Relaxed structures: In0.125Ga0.875As/In0.375Al0.1875Ga0.4375As on In0.125Al0.875As(001)

Each layer is strained to the substrate's lattice, and an alloy is one quasirandom cell.

Bulk In0.375Al0.1875Ga0.4375As, strained in its (001) plane (3 Al, 16 As, 7 Ga and 6 In atoms), relaxed in r2SCAN+rVV10:
32
Lattice="8.0865 0 0 0 8.0865 0 0 0 11.825" pbc="T T T"
Al 0.029 4.072 0.783
Ga 4.007 4.073 0.797
Al 0.03 8.049 0.789
Ga 4.007 8.048 0.801
As 6.065 4.143 2.111
As 2.016 4.044 2.218
As 6.065 7.979 2.157
As 2.017 0 2.264
In 6.065 2.045 3.647
Ga 2.024 6.035 3.642
Ga 6.061 6.03 3.634
Ga 2.028 2.054 3.652
As 0 5.971 5.032
As 4.042 5.979 5.037
As 0.11 2.115 5.146
As 3.941 2.114 5.15
Al 0.032 4.08 6.587
Ga 4.006 4.084 6.592
In 0.042 8.05 6.595
In 4.005 8.053 6.602
As 6.066 4.049 7.941
As 6.068 0.008 8.134
As 2.017 4.153 8.064
As 2.023 7.985 8.255
In 2.022 2.069 9.663
In 6.062 2.076 9.659
Ga 2.027 6.024 9.662
In 6.067 6.02 9.656
As 0.108 6.047 11.174
As 3.945 6.046 11.175
As 4.042 2.031 11.29
As 8.084 2.029 11.292

A superlattice of the two layers (5 Al, 48 As, 32 Ga and 11 In atoms), relaxed in r2SCAN:
96
Lattice="8.0865 0 0 0 8.0865 0 0 0 34.8264" pbc="T T T"
Ga 0.04 4.091 0.645
Ga 4.008 4.081 0.659
Ga 3.997 8.049 0.676
In 0.035 8.055 0.657
As 6.07 4.144 2.004
As 2.021 4.07 2.133
As 5.971 7.99 2.094
As 2.104 8.074 2.224
In 6.054 2.046 3.542
Ga 2.038 2.045 3.572
Ga 6.05 6.048 3.553
Ga 2.038 6.052 3.6
As 0.086 2.024 5.048
As 4.055 6.051 5.004
As 8.078 6.065 4.981
As 3.962 2.034 5.069
Ga 0.014 4.058 6.423
Ga 4.034 4.056 6.426
Ga 0.014 8.075 6.425
Ga 4.034 8.074 6.429
As 6.067 0.002 7.833
As 6.055 4.042 7.809
As 2.037 4.057 7.827
As 2.024 8.075 7.851
Ga 2.039 2.039 9.236
Ga 6.051 2.038 9.234
Ga 6.05 6.049 9.232
Ga 2.038 6.051 9.234
As 0.001 2.111 10.604
As 0.012 5.977 10.586
As 4.046 2.022 10.682
As 4.031 6.064 10.664
Ga 0.018 4.056 12.086
Ga 4.034 4.054 12.091
In 0.019 8.077 12.098
Ga 4.03 8.074 12.091
As 2.028 4.033 13.54
As 6.069 4.127 13.47
As 2.121 0.011 13.619
As 5.97 7.997 13.551
Ga 2.05 2.034 15.015
In 6.054 2.037 15.019
Ga 6.045 6.047 14.995
Ga 2.042 6.051 14.966
As 4.023 6.047 16.417
As 0.019 6.071 16.376
As 0.105 2.007 16.504
As 3.955 2.024 16.542
Al 0.033 4.074 17.814
Ga 4.005 4.073 17.869
Al 0.033 8.046 17.862
Ga 4.004 8.043 17.881
As 6.076 4.117 19.168
As 6.067 7.995 19.23
As 2.006 4.065 19.28
As 2.014 8.066 19.343
In 6.069 2.044 20.739
Ga 2.023 2.058 20.709
Ga 2.02 6.032 20.733
Ga 6.064 6.021 20.687
As 4.05 5.976 22.112
As 8.077 5.968 22.112
As 0.118 2.113 22.227
As 3.931 2.113 22.224
Al 0.029 4.078 23.668
Ga 4.005 4.083 23.672
In 0.039 8.047 23.679
In 4.005 8.052 23.686
As 6.065 4.049 25.025
As 2.013 4.153 25.146
As 6.068 0.009 25.225
As 2.019 7.982 25.343
In 6.071 6.018 26.748
In 2.015 2.072 26.752
In 6.065 2.082 26.751
Ga 2.022 6.019 26.756
As 0.108 6.035 28.281
As 3.943 6.041 28.263
As 4.04 2.033 28.375
As 8.082 2.04 28.397
Al 0.029 4.071 29.745
Ga 4.006 4.07 29.716
Ga 4.003 8.048 29.707
Al 0.027 8.051 29.704
As 6.043 4.153 31.062
As 6.06 7.973 31.064
As 2.016 0.007 31.174
As 2.039 4.035 31.17
Ga 2.05 2.034 32.606
In 6.039 2.028 32.561
Ga 2.04 6.054 32.56
Ga 6.032 6.053 32.584
As 0.012 5.984 33.925
As 0.086 2.118 34.041
As 4.014 6.071 34.024
As 3.96 2.014 34.14
